Relaxed structures from a DFT study of the asymmetric 22.6° grain boundary (13 -11 3)/(7 13 -9) (Σ13) in fluorite CoSi2

They can include metastable forms and reference structures, such as a clean host or a free molecule. Learned potentials proposed many of the starting structures, and made any amorphous part.

A form of the boundary (106 Co and 212 Si atoms), relaxed in r2SCAN:
318
Lattice="9.9445 0 0.0002 -2.131 12.2826 0.013 4.0237 0.5852 32.7434" pbc="T T T"
Si 7.807 9.993 0.048
Co 7.801 7.691 0.122
Si 7.843 5.382 0.282
Si 7.827 0.781 0.385
Co 5.664 10.763 0.414
Si 5.654 8.451 0.474
Co 5.701 1.574 0.798
Si 5.717 3.869 0.761
Si 3.538 11.55 0.812
Si 3.524 6.945 0.935
Si 3.564 2.347 1.192
Co 3.593 4.649 1.163
Co 1.384 7.727 1.307
Si 1.404 10.039 1.277
Si 1.431 5.419 1.472
Si 1.433 0.837 1.659
Co -0.719 10.806 1.706
Si -0.741 8.497 1.754
Co 9.24 1.581 2.043
Si 9.263 3.897 1.969
Si 7.08 11.568 2.051
Si 7.089 6.96 2.159
Si 7.124 2.391 2.412
Co 7.136 4.696 2.398
Si 4.928 10.054 2.451
Co 4.941 7.731 2.557
Si 4.98 0.906 2.847
Si 5.001 5.437 2.798
Si 2.83 8.584 2.833
Co 2.81 10.901 2.908
Si 2.897 3.988 3.229
Co 2.857 1.695 3.292
Si 0.664 11.666 3.334
Si 0.661 7.03 3.376
Co 0.759 4.724 3.566
Si 0.697 2.42 3.689
Si 8.523 10.117 3.745
Co 8.447 7.738 3.849
Si 8.527 0.88 4.089
Si 8.572 5.435 4.051
Si 6.383 8.492 4.068
Co 6.358 10.761 4.103
Co 6.399 1.726 4.493
Si 6.48 4.018 4.497
Si 4.29 11.653 4.472
Si 4.207 7.103 4.606
Si 4.246 2.481 4.89
Co 2.097 7.999 4.871
Si 2.097 10.239 4.915
Si 2.157 5.678 5.043
Co 4.378 4.835 5.096
Si 2.13 0.988 5.32
Si -0.058 8.684 5.273
Co -0.058 10.984 5.532
Si 0.212 4.035 5.705
Si 7.651 11.7 5.69
Co 9.966 1.694 5.8
Si 7.68 7.009 5.962
Si 5.667 9.701 6.03
Si 7.927 2.459 6.123
Co 7.937 4.699 6.207
Si 5.636 0.936 6.331
Si 3.471 8.707 6.517
Co 5.368 7.279 6.645
Co 3.903 10.94 6.723
Si 3.358 3.8 6.818
Si 1.327 7.443 6.876
Si 5.855 5.005 7.024
Si 1.774 11.448 7.018
Co 3.523 1.467 7.109
Co 1.672 5.237 7.2
Si 8.554 10.243 7.333
Co 9.179 8.111 7.387
Si 9.441 5.851 7.46
Si 7.614 0.381 7.788
Si 1.252 1.609 7.759
Co 6.377 10.667 7.846
Si 3.392 6.858 7.989
Si 6.933 8.388 8.055
Co 0.027 11.714 8.234
Co 5.484 0.565 8.512
Co 9.03 1.873 8.486
Si 4.876 2.776 8.469
Si 8.262 4.016 8.487
Si 0.64 9.499 8.598
Si 4.211 10.708 8.899
Co 2.671 3.045 8.957
Si 7.792 12.012 9.057
Si 5.57 6.448 9.177
Co 6.205 4.256 9.34
Si 2.064 5.152 9.334
Si 3.403 0.856 9.485
Si 6.978 2.039 9.64
Si 9.121 7.551 9.609
Co 9.824 5.339 9.666
Si 10.463 3.131 9.866
Si 2.714 8.714 9.976
Si 6.299 9.983 10.108
Co 3.481 6.613 10.17
Co 6.984 7.806 10.303
Si 4.159 4.398 10.36
Si -0.105 11.15 10.489
Si 7.679 5.597 10.551
Co 0.6 8.96 10.752
Si 3.418 12.327 10.781
Si 9.095 1.268 10.945
Si 1.265 6.791 10.994
Co 4.134 10.136 10.993
Co 7.693 11.394 11.25
Si 2.701 2.46 11.325
Si 4.907 7.992 11.295
Si 8.39 9.195 11.536
Co 3.429 0.287 11.639
Si 6.272 3.647 11.643
Co 6.991 1.47 11.833
Si 2.009 10.379 11.908
Si 9.816 4.815 11.957
Co 10.513 2.63 12.113
Si 5.569 11.559 12.144
Si 3.452 6.012 12.378
Si 11.235 0.469 12.464
Co 4.137 3.808 12.518
Si 6.986 7.218 12.578
Si 4.875 1.657 12.778
Co 7.688 5.034 12.772
Si 8.403 2.85 13.033
Si 0.594 8.392 12.974
Co 1.293 6.19 13.163
Si 4.145 9.584 13.246
Si 1.99 4.009 13.352
Co 4.876 7.41 13.498
Si 7.689 10.8 13.502
Si 5.566 5.221 13.674
Co 8.395 8.614 13.75
Si 1.303 11.967 13.866
Si 9.098 6.425 13.971
Si 6.989 0.893 14.099
Co 2.017 9.788 14.111
Si 2.725 7.605 14.324
Si 10.527 2.079 14.394
Co 5.558 10.996 14.369
Si 6.281 8.827 14.62
Co 9.108 12.182 14.68
Si 4.146 3.253 14.752
Si 9.818 10.007 14.924
Co 4.871 1.076 14.997
Si 7.693 4.467 15.029
Si 3.44 11.189 15.247
Co 8.403 2.29 15.26
Si 1.308 5.643 15.39
Si 6.978 12.395 15.51
Co 2.008 3.456 15.582
Si 4.858 6.835 15.712
Si 2.728 1.287 15.829
Co 5.563 4.654 15.899
Si 8.406 8.049 15.995
Si 6.281 2.483 16.132
Co 9.109 5.866 16.192
Si 2.019 9.218 16.333
Si 9.818 3.684 16.41
Co 2.728 7.037 16.55
Si 5.556 10.42 16.611
Si 3.431 4.854 16.748
Co 6.274 8.249 16.844
Si 9.109 11.616 16.914
Si 6.98 6.067 17.031
Si 4.859 0.507 17.233
Co 9.83 9.446 17.161
Si 10.53 7.26 17.352
Si 8.398 1.714 17.496
Co 3.435 10.613 17.483
Si 4.145 8.436 17.714
Co 6.967 11.827 17.745
Si 2.02 2.896 17.819
Si 7.692 9.65 17.99
Co 2.729 0.721 18.063
Si 5.557 4.076 18.123
Si 1.31 10.823 18.349
Co 6.279 1.906 18.374
Si 9.113 5.297 18.419
Co 9.82 3.114 18.632
Si 4.849 12.009 18.644
Si 2.739 6.478 18.772
Si 10.535 0.936 18.877
Co 3.443 4.289 18.993
Si 6.271 7.682 19.069
Si 4.149 2.102 19.241
Co 6.961 5.492 19.244
Si 9.848 8.893 19.391
Si 7.693 3.319 19.496
Co 10.545 6.713 19.58
Si 3.434 10.052 19.71
Si 11.243 4.51 19.769
Co 4.15 7.868 19.971
Si 6.962 11.245 19.965
Si 4.852 5.685 20.164
Co 7.7 9.094 20.225
Si 0.603 12.434 20.279
Si 8.385 6.89 20.365
Si 6.269 1.343 20.599
Co 1.324 10.273 20.63
Si 9.828 2.523 20.834
Si 2.022 8.087 20.786
Co 4.846 11.433 20.91
Si 5.566 9.256 21.1
Co 8.409 12.615 21.104
Si 3.448 3.707 21.207
Si 6.931 4.91 21.448
Si 9.137 10.443 21.417
Co 4.144 1.508 21.493
Co 7.704 2.767 21.749
Si 10.573 6.112 21.749
Si 2.743 11.634 21.798
Si 8.42 0.576 21.962
Co 11.238 3.943 21.991
Si 4.159 7.305 22.191
Si 11.942 1.752 22.253
Co 4.853 5.096 22.44
Si 7.678 8.505 22.383
Si 5.539 2.919 22.635
Co 8.357 6.289 22.573
Si 9.124 4.188 22.767
Si 1.375 9.771 22.877
Si 2.717 5.351 23.134
Co 2.013 7.564 23.077
Si 4.86 10.864 23.102
Si 8.435 12.046 23.258
Si 9.774 7.751 23.409
Co 5.633 8.646 23.403
Si 6.268 6.454 23.566
Si 4.046 0.891 23.686
Si 7.627 2.194 23.843
Co 9.167 9.858 23.785
Si 11.197 3.404 24.144
Co 6.353 12.337 24.231
Si 3.575 8.886 24.255
Si 6.962 10.126 24.273
Co 2.808 11.029 24.256
Co 11.81 1.189 24.508
Si 4.905 4.515 24.688
Si 8.446 6.045 24.754
Co 5.461 2.236 24.896
Si 10.586 11.293 24.984
Si 4.224 12.521 24.954
Si 2.397 7.052 25.283
Si 3.283 2.659 25.41
Co 2.659 4.791 25.356
Co 10.165 7.666 25.543
Co 8.315 11.435 25.634
Si 10.064 1.454 25.725
Si 5.983 7.897 25.719
Si 10.511 5.459 25.866
Si 8.479 9.103 25.925
Co 7.935 1.962 26.02
Co 6.47 5.623 26.098
Si 8.366 4.196 26.226
Si 6.202 11.966 26.411
Co 3.901 8.204 26.536
Si 3.911 10.443 26.62
Si 6.171 3.201 26.713
Si 4.157 5.893 26.78
Co 1.871 11.208 26.943
Si 11.626 8.867 27.038
Si 4.186 1.203 27.053
Co 11.896 1.918 27.211
Si 9.708 11.915 27.422
Si 11.896 4.219 27.47
Co 7.46 8.067 27.647
Si 9.681 7.224 27.7
Si 9.74 2.664 27.828
Co 9.74 4.903 27.872
Si 7.592 10.422 27.853
Si 7.631 5.799 28.137
Si 5.358 8.885 28.246
Co 5.439 11.177 28.25
Si 7.548 1.25 28.271
Co 5.48 2.141 28.639
Si 5.455 4.41 28.675
Si 3.266 7.467 28.692
Si 3.311 12.022 28.654
Co 3.39 5.164 28.894
Si 3.315 2.785 28.997
Si 11.141 10.482 29.054
Co 11.079 8.178 29.177
Si 11.174 1.236 29.409
Si 11.177 5.873 29.367
Si 8.941 8.915 29.514
Co 8.981 11.207 29.451
Co 9.028 2.001 29.835
Si 9.008 4.318 29.909
Si 6.837 7.466 29.945
Si 6.858 11.996 29.896
Co 6.897 5.171 30.186
Si 6.909 2.849 30.292
Co 4.701 8.207 30.345
Si 4.714 10.511 30.331
Si 4.749 5.942 30.583
Si 4.758 1.334 30.692
Co 2.598 11.321 30.7
Si 2.575 9.005 30.774
Co 12.557 2.097 31.037
Si 12.579 4.406 30.989
Si 10.405 12.066 31.083
Si 10.407 7.483 31.27
Co 10.454 5.176 31.436
Si 10.434 2.863 31.466
Co 8.245 8.253 31.58
Si 8.274 10.556 31.551
Si 8.313 5.958 31.808
Si 8.3 1.352 31.931
Co 6.136 11.328 31.945
Si 6.121 9.033 31.981
Co 6.173 2.14 32.328
Si 6.184 4.451 32.268
Si 4.01 12.122 32.357
Si 3.995 7.52 32.461
Co 4.036 5.212 32.621
Si 4.03 2.909 32.694

A form of the boundary (105 Co and 210 Si atoms), relaxed in r2SCAN:
315
Lattice="9.9445 0 0.0072 -2.131 12.2826 0.0086 1.6037 -4.9603 32.3896" pbc="T T T"
Si 8.892 3.84 0.095
Si 6.742 11.519 0.237
Co 6.733 9.222 0.329
Si 6.746 6.924 0.379
Co 6.751 0.028 0.638
Si 6.774 2.327 0.552
Si 4.601 10.004 0.729
Co 4.634 3.1 0.882
Si 4.618 5.403 0.852
Si 4.61 0.797 0.978
Co 2.49 6.192 1.22
Si 2.494 8.497 1.202
Si 2.499 3.886 1.289
Si 0.351 11.561 1.443
Co 0.339 9.261 1.525
Si 0.357 6.964 1.616
Si 0.389 2.369 1.743
Co 0.351 0.069 1.841
Si 8.157 10.04 1.938
Si 8.167 5.449 2.056
Co 8.206 3.141 2.204
Si 8.16 0.821 2.251
Si 6.029 8.534 2.401
Si 6.039 3.927 2.496
Co 6.039 6.232 2.461
Si 3.914 11.611 2.715
Si 3.897 7.013 2.839
Co 3.916 9.32 2.853
Si 3.928 2.41 2.961
Co 3.898 0.102 3.061
Si 1.755 10.078 3.156
Si 1.785 5.503 3.286
Si 1.78 0.866 3.434
Co 1.808 3.189 3.373
Si -0.364 8.578 3.609
Co -0.368 6.261 3.693
Si -0.313 3.976 3.787
Si 7.455 11.62 3.876
Co 7.437 9.355 4.039
Si 7.437 7.067 4.07
Si 7.45 2.432 4.197
Co 7.462 0.14 4.389
Si 5.302 5.546 4.488
Si 5.307 10.102 4.502
Si 5.314 0.935 4.636
Co 5.343 3.241 4.592
Co 3.181 6.329 4.923
Si 3.208 8.631 4.913
Si 3.224 4.008 5.016
Si 3.159 -0.576 5.125
Co 1.047 9.403 5.247
Si 1.043 7.118 5.317
Si 1.156 2.501 5.38
Co 0.973 0.209 5.551
Si 8.844 5.677 5.702
Si -1.089 10.127 5.677
Si 8.843 0.906 5.916
Si 6.791 4.027 6.1
Si 6.758 8.595 6.072
Co 6.727 6.299 6.181
Si 6.751 -0.637 6.454
Si 4.563 7.038 6.536
Co 4.62 0.291 6.68
Si 4.66 2.53 6.68
Co 4.662 9.323 6.797
Si 2.485 10.263 6.766
Si 2.424 5.655 6.927
Si 2.465 1.05 7.02
Si 0.362 4.112 6.998
Co 2.482 3.355 7.2
Si 8.458 2.742 7.301
Si 0.374 8.642 7.331
Co 0.288 6.315 7.39
Si 10.127 -0.678 7.564
Co 8.018 9.348 7.849
Si 8.207 7.076 7.884
Si 5.884 5.492 8.016
Co 6.445 3.256 8.268
Co 7.98 -1.069 8.445
Si 3.584 8.218 8.503
Si 3.688 -0.356 8.585
Si 7.191 0.998 8.552
Co 3.726 5.84 8.759
Co 1.853 9.692 8.844
Si 0.889 2.446 8.899
Si 4.226 3.455 8.896
Si 6.064 9.066 8.933
Co 1.553 0.322 9.023
Si -0.29 10.357 9.142
Co 5.124 1.261 9.269
Si 1.452 6.057 9.399
Si 7.851 4.672 9.503
Si 5.83 -0.926 9.648
Co 8.583 2.564 9.59
Si 9.325 0.383 9.818
Co 2.282 3.92 9.852
Co -0.739 6.278 10.023
Si 5.107 7.134 10.147
Si 8.468 8.443 10.144
Si 3 1.665 10.21
Co 5.702 4.921 10.162
Si 6.446 2.717 10.565
Co 2.908 7.435 10.616
Si 0.111 4.068 10.674
Si 7.957 -1.542 10.901
Si 2.334 9.575 10.951
Si 3.619 5.22 11.127
Si 1.537 -0.326 11.239
Co 6.467 8.546 11.161
Si 7.216 6.373 11.323
Co 0.118 9.732 11.295
Si 0.736 7.518 11.484
Si 5.09 0.815 11.558
Si 8.625 2.018 11.834
Co 5.864 -1.311 11.873
Co 9.362 -0.151 12.045
Si 4.385 8.763 12.049
Si 2.233 3.258 12.095
Si 7.935 9.953 12.264
Co 2.951 1.08 12.383
Si 5.769 4.402 12.441
Si 3.636 -1.09 12.624
Si -0.619 5.634 12.598
Co 6.494 2.231 12.724
Co 0.094 3.477 12.891
Si 7.258 0.086 12.984
Si 2.929 6.837 12.979
Si 0.809 1.286 13.218
Co 3.639 4.66 13.277
Si 6.505 7.992 13.392
Si 4.358 2.475 13.546
Co 7.232 5.809 13.512
Si 0.102 9.2 13.599
Co 0.786 7.006 13.74
Si 7.933 3.634 13.831
Si 5.814 -1.893 14.069
Si 1.506 4.838 14.103
Co 4.357 8.18 14.206
Si 9.346 -0.709 14.299
Si 5.1 6.02 14.417
Co 7.937 9.392 14.482
Si 2.931 0.5 14.617
Si 8.637 7.207 14.706
Co 3.634 -1.697 14.804
Si 6.496 1.67 14.952
Si 2.196 8.396 14.974
Co 7.238 -0.495 15.205
Si 0.099 2.884 15.164
Co 0.798 0.704 15.45
Si 5.798 9.594 15.356
Si 3.645 4.065 15.506
Si 1.514 -1.479 15.671
Co 4.347 1.894 15.763
Si 7.223 5.254 15.777
Si 5.065 -0.287 15.966
Si 0.8 6.446 16.028
Co 7.932 3.077 16.064
Co 1.509 4.272 16.329
Si 8.641 0.903 16.364
Si 4.375 7.636 16.427
Si 2.217 2.095 16.615
Co 5.094 5.455 16.63
Si 7.927 8.828 16.722
Si 5.795 3.284 16.887
Co 8.643 6.645 16.943
Si 3.643 -2.245 17.036
Si 9.342 4.465 17.229
Co 2.202 7.844 17.188
Si 7.245 -1.046 17.418
Si 2.945 5.679 17.441
Co 5.806 9.046 17.588
Si 0.803 0.142 17.686
Si 6.509 6.849 17.776
Co 1.504 -2.043 17.911
Si 4.341 1.329 17.976
Si 0.095 8.058 18.093
Co 5.083 -0.83 18.187
Si 7.934 2.511 18.289
Si 3.627 9.242 18.324
Si 1.508 3.715 18.561
Co 8.654 0.343 18.652
Si 9.339 -1.851 18.794
Si 5.083 4.874 18.846
Co 2.209 1.54 18.88
Si 2.935 -0.643 19
Co 5.802 2.689 19.115
Si 8.631 6.063 19.174
Si 6.512 0.512 19.413
Si 2.183 7.263 19.409
Co 9.347 3.872 19.502
Co 2.946 5.118 19.669
Si 10.06 1.715 19.795
Si 5.805 8.44 19.768
Si 3.672 2.947 19.951
Co 6.489 6.269 20.009
Si 1.506 -2.604 20.129
Si 5.055 -1.414 20.344
Si 7.207 4.091 20.297
Co 0.079 7.5 20.347
Co 3.576 8.66 20.52
Si 0.816 5.331 20.559
Si 4.351 6.534 20.835
Si 8.705 -0.169 20.909
Co 9.322 -2.383 21.097
Si 2.225 0.976 21.07
Co 2.974 -1.197 21.232
Si 7.903 7.675 21.153
Si 5.821 2.129 21.265
Si 7.107 -2.226 21.441
Si 1.484 8.891 21.491
Si 9.33 3.281 21.719
Co 6.532 -0.086 21.777
Si 2.994 4.632 21.828
Si 0.972 -1.094 22.249
Si 4.334 0.215 22.246
Co 3.738 2.428 22.231
Si 6.441 5.684 22.183
Co 10.179 1.071 22.369
Co 7.158 3.429 22.54
Si 0.115 6.966 22.575
Si 3.611 8.275 22.745
Co 0.857 4.785 22.802
Si 1.589 2.677 22.89
Si 7.989 1.293 22.994
Co 4.316 6.088 23.123
Si 9.731 -3.008 23.25
Co 7.887 7.027 23.37
Co 7.587 -2.343 23.549
Si 3.377 -1.717 23.46
Si 5.215 3.894 23.496
Si 8.552 4.903 23.493
Co 5.715 1.509 23.634
Si 2.249 6.351 23.84
Si 5.752 7.705 23.807
Si 5.856 -0.869 23.89
Co 1.461 8.418 23.948
Co 2.995 4.093 24.124
Si 3.556 1.857 24.376
Co 1.422 -1.999 24.544
Si 1.234 0.273 24.509
Si -0.686 8.027 24.828
Co 9.153 1.034 25.003
Si 9.067 -1.293 25.062
Si 0.983 4.607 25.091
Co 6.959 3.994 25.193
Si 9.079 3.237 25.394
Si 6.976 6.299 25.373
Si 7.017 1.694 25.466
Si 6.956 -2.913 25.626
Co 4.779 -1.973 25.595
Si 4.781 4.819 25.712
Co 4.82 7.058 25.713
Si 4.878 0.311 25.856
Si 2.689 7.986 25.939
Co 2.714 1.05 26.212
Si 2.683 -1.246 26.321
Si 2.65 3.322 26.292
Si 0.597 6.444 26.477
Si 10.53 -2.778 26.716
Si 0.596 1.672 26.69
Co 8.467 7.14 26.842
Si 8.285 4.848 27.012
Co 8.394 -2.054 27.145
Si 8.398 0.231 27.075
Si 6.282 7.925 27.267
Si 6.217 3.341 27.376
Si 6.232 -1.282 27.48
Co 6.26 1.02 27.47
Co 4.098 4.108 27.8
Si 4.126 6.414 27.756
Si 4.134 -2.753 27.89
Si 4.138 1.803 27.904
Co 1.979 7.209 28.004
Si 1.991 4.917 28.195
Si 2.003 0.282 28.323
Co 2.004 -2.006 28.354
Si 1.986 -4.271 28.516
Si 9.753 3.373 28.605
Co 9.808 1.088 28.699
Si 9.805 -1.229 28.784
Co 7.632 4.16 29.02
Si 7.66 6.483 28.958
Si 7.655 1.846 29.106
Si 7.686 -2.729 29.237
Co 5.543 7.247 29.331
Si 5.512 4.939 29.431
Co 5.525 -1.971 29.539
Si 5.544 0.336 29.554
Si 5.527 -4.262 29.678
Co 3.401 1.117 29.931
Si 3.402 3.422 29.897
Si 3.411 -1.185 29.992
Si 1.281 6.528 30.141
Co 1.234 4.208 30.189
Si 1.273 1.9 30.336
Si 1.284 -2.691 30.455
Si 9.052 4.98 30.649
Co 9.09 7.28 30.552
Si 9.083 0.385 30.777
Si 9.09 -4.212 30.949
Co 9.101 -1.912 30.867
Si 6.941 3.463 31.104
Si 6.947 -1.148 31.191
Co 6.95 1.157 31.173
Si 4.831 6.552 31.415
Si 4.823 1.946 31.541
Co 4.807 4.249 31.51
Si 4.84 -2.655 31.664
Si 2.667 5.022 31.841
Co 2.689 7.321 31.754
Si 2.694 0.425 32.013
Co 2.707 -1.873 32.064
Si 2.698 -4.17 32.155
Si 0.549 3.509 32.298
Co 0.538 1.181 32.39

A form of the boundary (107 Co and 214 Si atoms), relaxed in r2SCAN:
321
Lattice="9.9445 0 0.0017 -2.131 12.2826 0.0004 -2.1595 5.8551 32.9419" pbc="T T T"
Si 8.871 3.845 0.03
Co -1.065 6.141 0
Si 6.734 11.503 0.238
Co 6.744 9.208 0.347
Si 6.746 6.908 0.417
Si 6.755 2.334 0.492
Co 4.619 12.309 0.594
Si 4.61 9.998 0.71
Co 4.626 3.114 0.898
Si 4.636 5.417 0.879
Si 4.627 0.812 0.989
Co 2.487 6.199 1.216
Si 2.476 8.484 1.169
Si 2.495 3.904 1.259
Si 0.362 11.546 1.462
Co 0.352 9.25 1.623
Si 0.342 2.378 1.719
Si 0.343 6.944 1.651
Co -1.78 12.338 1.802
Si -1.786 10.02 1.961
Co 8.162 3.153 2.118
Si 8.188 5.454 2.091
Si 8.166 0.851 2.193
Si 6.036 8.528 2.42
Si 6.032 3.932 2.52
Co 6.074 6.236 2.541
Si 3.917 11.601 2.654
Si 3.913 7.006 2.843
Co 3.875 9.309 2.797
Si 3.911 2.416 2.962
Co 1.81 12.364 3.068
Si 1.756 10.054 3.231
Si 1.829 0.959 3.272
Co 1.761 3.249 3.328
Si 1.787 5.538 3.305
Si -0.326 8.532 3.684
Si -0.4 3.96 3.763
Co -0.37 6.257 3.783
Si 7.435 11.618 3.83
Co 7.464 9.291 4.086
Si 7.408 2.447 4.153
Si 7.46 6.994 4.235
Co 5.305 12.42 4.273
Si 5.332 10.124 4.367
Co 5.29 3.258 4.599
Si 5.385 5.544 4.589
Si 5.324 0.937 4.695
Co 3.25 6.337 4.936
Si 3.166 8.629 4.854
Si 3.14 4.035 4.971
Si 1.106 11.687 5.093
Co -0.993 12.586 5.252
Si 1.011 2.581 5.359
Si 1.084 6.952 5.419
Co 0.964 9.295 5.544
Si -1.066 10.258 5.506
Co 8.771 3.197 5.845
Si 6.777 13.209 5.773
Si -1.035 5.476 5.866
Si 6.828 8.582 6.171
Si 6.642 3.961 6.28
Si 4.694 7.191 6.429
Co 4.652 9.473 6.424
Si 4.667 11.74 6.361
Si 4.505 2.608 6.584
Co 6.762 6.209 6.649
Si 2.551 10.343 6.73
Si 0.382 13.423 6.795
Co 2.466 12.604 6.868
Co 2.361 3.359 7.14
Si 2.902 5.586 7.054
Si -1.578 11.878 7.169
Si -0.037 8.113 7.401
Si 0.232 3.631 7.626
Co 0.642 5.85 7.558
Si 7.942 2.359 7.688
Co 6.333 12.419 7.984
Si 5.23 5.203 8.144
Co 7.766 8.128 8.243
Si 7.042 10.187 8.166
Si 3.652 8.749 8.255
Co 5.771 2.75 8.424
Si 8.436 6.042 8.43
Co 1.452 9.428 8.516
Si 0.777 11.597 8.56
Si 4.122 12.638 8.607
Si 1.967 7.181 8.865
Co 4.988 10.463 8.962
Si 3.511 2.944 9.149
Si -2.204 13.842 9.215
Co -1.435 11.731 9.324
Si 5.769 8.35 9.365
Si -0.74 9.514 9.465
Co 2.16 13.078 9.529
Si 7.151 4.023 9.748
Co 7.712 1.79 9.848
Co 1.332 3.128 9.795
Si 2.856 10.809 9.844
Si 0.647 5.294 9.875
Co 4.984 4.356 10.281
Si 4.271 6.501 10.319
Si 6.339 11.874 10.255
Si 0.019 13.215 10.393
Si 7.837 7.607 10.56
Co 8.501 5.428 10.715
Si 5.643 2.115 10.8
Si 1.401 8.835 10.855
Si -0.721 3.252 11.002
Co 2.132 6.645 11.025
Si 2.805 4.439 11.19
Si 4.968 9.983 11.24
Co 5.693 7.817 11.502
Si -1.432 11.179 11.544
Si 6.388 5.653 11.663
Co -0.706 9.011 11.691
Si 2.121 12.416 11.769
Si -0.007 6.83 11.916
Co 2.816 10.224 12.01
Si 5.653 13.563 12.123
Si 1.404 2.522 12.283
Si 3.52 8.04 12.28
Co 6.374 11.391 12.401
Si 4.952 3.723 12.637
Si 7.121 9.222 12.601
Co -0.01 12.641 12.594
Si 0.692 10.437 12.867
Si 8.512 4.878 12.993
Co 3.524 13.818 12.956
Co -0.703 2.699 13.19
Si 4.227 11.623 13.206
Si 2.119 6.075 13.279
Co 2.817 3.888 13.434
Si -2.13 12.808 13.499
Si 5.679 7.237 13.692
Si 1.401 14.004 13.799
Co 6.383 5.047 13.851
Si -0.716 8.451 13.936
Si 7.112 2.893 14.108
Co -0.01 6.264 14.132
Si 2.83 9.642 14.251
Si 0.707 4.092 14.368
Co 3.533 7.447 14.48
Si 6.384 10.823 14.607
Si 4.236 5.261 14.679
Co 7.103 8.644 14.81
Si -0.007 12.051 14.846
Si 7.804 6.461 14.996
Co 0.698 9.863 15.082
Si 3.543 13.218 15.186
Si 1.401 7.674 15.297
Co 4.246 11.034 15.419
Si -2.853 14.416 15.451
Si 4.956 8.854 15.632
Si 2.821 3.33 15.725
Co -2.138 12.242 15.718
Si -1.425 10.068 15.919
Co 1.415 13.443 16.028
Si 6.379 4.495 16.089
Si 2.114 11.259 16.236
Co 4.965 14.606 16.339
Si -0.014 5.704 16.376
Co 0.695 3.534 16.602
Si 5.674 12.435 16.566
Si 3.546 6.881 16.706
Co 4.245 4.697 16.914
Si -0.72 13.645 16.853
Si 7.085 8.072 17.023
Co 7.797 5.897 17.224
Si 2.839 14.81 17.217
Si 0.704 9.286 17.31
Si 8.513 3.724 17.491
Co 1.414 7.105 17.523
Si 4.259 10.465 17.645
Si 2.117 4.922 17.756
Co 4.962 8.277 17.86
Si -2.145 11.679 17.946
Si 5.666 6.088 18.096
Co -1.443 9.496 18.132
Si -0.724 7.317 18.335
Si 1.424 12.879 18.263
Co 2.126 10.693 18.462
Si 4.953 14.048 18.574
Si 2.83 8.498 18.691
Co 5.669 11.876 18.81
Si -1.453 15.247 18.834
Si 6.375 9.688 19.006
Si 4.258 4.135 19.143
Co -0.723 13.092 19.091
Si -0.02 10.903 19.25
Si 7.79 5.331 19.443
Co 2.842 14.252 19.508
Si 1.433 6.517 19.736
Si 3.54 12.064 19.663
Co 6.362 15.441 19.752
Si -2.853 13.262 19.949
Co 2.136 4.322 19.986
Si 4.968 7.703 20.074
Co 5.67 5.499 20.348
Si -1.461 8.917 20.341
Si 0.707 14.417 20.305
Co -0.715 6.748 20.541
Si 2.139 10.099 20.662
Si 4.256 15.618 20.659
Si 0.007 4.577 20.819
Co 2.843 7.916 20.932
Si 5.666 11.31 21.026
Si 3.539 5.723 21.173
Co 6.366 9.129 21.251
Si -0.728 12.487 21.279
Si 7.092 6.961 21.398
Co -0.033 10.323 21.44
Si 0.692 8.157 21.702
Si 2.855 13.701 21.752
Co 3.527 11.495 21.917
Si 6.381 14.888 21.94
Si 4.259 9.305 22.087
Si 0.017 16.025 22.142
Co -2.841 12.711 22.227
Si -2.177 10.533 22.382
Si 5.641 4.924 22.549
Si 1.388 11.639 22.623
Si -0.68 6.266 22.687
Co 0.675 13.784 22.661
Si 2.804 7.33 23.098
Si 5.012 12.845 23.067
Co 4.328 15.012 23.147
Co -2.053 16.35 23.094
Si -1.491 14.116 23.194
Co 3.5 5.061 23.413
Si 6.4 8.626 23.477
Co 7.095 6.409 23.618
Si -0.11 9.79 23.577
Si 7.864 4.298 23.727
Si 2.149 15.196 23.793
Co 0.671 7.677 23.98
Si 3.693 10.958 24.077
Si 1.537 5.501 24.335
Si 4.883 6.543 24.382
Co 4.208 8.712 24.426
Si -2.776 12.098 24.512
Co -0.111 15.389 24.518
Si 2.007 9.39 24.687
Co -2.107 10.011 24.699
Si -1.383 7.953 24.776
Si 0.429 12.937 24.798
Co -0.674 5.72 24.958
Si 5.427 14.509 25.316
Si -2.282 15.781 25.254
Co 5.018 12.29 25.384
Si 5.697 10.026 25.541
Si 7.238 6.262 25.773
Co 3.299 14.78 25.802
Si 2.758 12.554 25.888
Si 5.277 4.716 26.147
Co 3.193 5.536 26.074
Si 3.109 7.797 26.212
Co -1.102 11.931 26.293
Si 1.154 15.531 26.358
Co 1.008 8.667 26.518
Si 0.966 10.949 26.513
Si 0.993 6.4 26.581
Si -0.982 14.179 26.662
Si -1.168 9.558 26.771
Si 6.695 12.664 27.076
Co -3.112 14.943 27.097
Si -1.117 4.931 27.169
Si 6.726 7.882 27.436
Co 4.696 8.845 27.398
Si 4.576 11.187 27.523
Si 4.648 15.559 27.583
Co 6.652 5.553 27.69
Si 4.554 6.453 27.849
Co 2.41 11.803 28.006
Si 2.519 14.105 27.971
Si 2.494 9.511 28.088
Si 0.336 17.202 28.247
Co 0.37 14.881 28.343
Si 0.275 12.595 28.353
Si 0.328 8.016 28.575
Co 0.354 5.719 28.669
Si -1.801 11.146 28.707
Si -1.748 15.693 28.789
Co -1.804 8.849 28.856
Si -1.776 6.521 29.112
Co 6.03 11.883 29.159
Si 6.06 14.18 29.179
Si 5.986 9.608 29.258
Si 3.873 12.602 29.637
Co 3.899 14.891 29.614
Si 3.904 8.086 29.711
Si 3.831 17.18 29.67
Co 3.849 5.776 29.874
Si 1.749 15.723 29.98
Co 1.784 8.83 30.145
Si 1.747 11.134 30.099
Si 1.742 6.539 30.288
Co -0.415 11.904 30.401
Si -0.372 14.208 30.422
Si -0.376 9.612 30.521
Si -2.506 17.289 30.749
Co -2.503 14.987 30.824
Si -2.528 12.686 30.851
Si 7.446 8.12 30.981
Co 7.44 5.802 31.139
Si 5.318 15.762 31.223
Co 5.307 8.89 31.319
Si 5.317 11.196 31.291
Si 5.298 6.594 31.48
Co 3.173 11.941 31.726
Si 3.165 14.235 31.683
Si 3.184 9.656 31.773
Co 1.033 15.026 32.044
Si 1.032 17.327 31.953
Si 1.024 12.722 32.063
Si 1.05 8.141 32.232
Co 1.04 5.83 32.348
Si -1.095 15.806 32.45
Si -1.086 11.232 32.525
Co -1.084 8.932 32.595
Si -1.074 6.637 32.704
Si -3.211 14.295 32.912
